Relaxed point defects in Nd12ScMg45 (R-3m)

Each is one defect in a periodic cell, named by the atoms that it adds and removes. Nearby atoms may have rearranged, and its site needn't be the most stable one. Unless it was free, the lattice is the bulk crystal's, which may come from another functional.

One interstitial H atom (HMg45Nd12Sc, net moment 0.3 μB), relaxed in r2SCAN with the lattice free:
59
Lattice="-5.0999 -8.8581 0.0062 -10.1998 0 0 0 23.6333 -16.6815" pbc="T T T"
Mg -5.102 20.679 -16.563
Mg -5.102 17.629 -15.682
Mg -7.727 22.194 -15.667
Mg -2.478 22.194 -15.667
Nd -10.202 20.151 -14.256
Nd -12.276 16.509 -14.235
Nd -8.128 16.509 -14.235
Mg -10.202 13.667 -13.937
Mg -6.706 19.735 -13.946
Mg -3.498 19.735 -13.946
Mg -5.102 14.766 -13.639
Mg -12.748 13.276 -12.506
Mg -7.656 13.276 -12.506
Mg -5.102 17.715 -12.516
Mg -10.202 11.795 -11.367
Mg -5.102 12.898 -11.084
Mg -6.718 15.69 -11.087
Mg -3.486 15.69 -11.087
Nd -13.278 10.016 -10.881
Nd -7.126 10.016 -10.881
Nd -10.202 15.326 -10.864
Mg -10.202 8.952 -9.351
Mg -12.833 4.371 -9.33
Mg -7.571 4.371 -9.33
Mg -10.202 5.901 -8.435
Mg -10.202 11.797 -8.367
Mg -5.102 11.795 -8.367
Mg -12.752 7.387 -8.344
Mg -7.652 7.387 -8.344
Mg -5.102 8.845 -8.256
Mg -12.826 1.541 -7.331
Mg -7.578 1.541 -7.331
Mg -5.102 5.794 -7.343
Nd -5.102 -0.584 -5.827
Nd -12.174 4.721 -5.778
Nd -8.23 4.721 -5.778
Mg -10.202 1.88 -5.601
Mg -6.716 7.923 -5.608
Mg -3.488 7.923 -5.608
Mg -5.102 2.96 -5.347
H -10.202 3.949 -4.837
Mg -7.633 1.466 -4.184
Mg -2.571 1.466 -4.184
Mg -5.102 5.912 -4.181
Mg -10.202 0.034 -3.05
Mg -6.707 3.884 -2.762
Mg -3.497 3.884 -2.762
Mg -5.102 1.105 -2.75
Nd -10.202 3.536 -2.543
Nd -7.203 -1.725 -2.438
Nd -3.001 -1.725 -2.438
Mg -10.202 -2.872 -1.025
Mg -7.744 1.44 -1.03
Mg -2.461 1.44 -1.03
Mg -10.202 -5.911 -0.133
Mg -12.752 -4.433 -0.007
Mg -7.652 -4.433 -0.007
Sc -10.202 -0.022 0.001
Mg -5.102 0.001 -0.004
